Relaxed structures: Ag3Sn with Ni on 4 of 18 Ag sites

The cell and atoms relaxed within their starting symmetry. The learned potential PET-MAD chose the sites of any additives.

The crystal (Ag14Ni4Sn6), relaxed in r2SCAN:
24
Lattice="6.0008 0.1132 -0.2015 2.864 7.3496 -0.0976 0.2864 1.6626 9.5051" pbc="T T T"
Ag 6.668 5.742 -0.19
Ag 3.623 5.685 -0.09
Sn 5.219 3.274 0.615
Ag 2.218 3.217 0.715
Ag 3.764 0.805 1.426
Ag 0.81 0.75 1.527
Ag 5.23 5.752 2.417
Sn 2.236 5.724 2.674
Ag 6.821 3.297 3.009
Ag 3.78 3.236 3.111
Ag 5.372 1.029 3.92
Sn 2.379 0.932 4.25
Ni 6.751 6.194 4.661
Ni 3.85 6.14 4.76
Sn 5.361 4.109 5.366
Ag 2.361 4.05 5.467
Ni 3.973 2.025 6.081
Ni 0.869 1.966 6.188
Sn 8.344 7.286 6.494
Ag 5.354 7.189 6.822
Ag 6.943 4.976 7.621
Ag 3.902 4.92 7.723
Sn 2.485 2.379 8.27
Ag 5.489 2.464 8.327
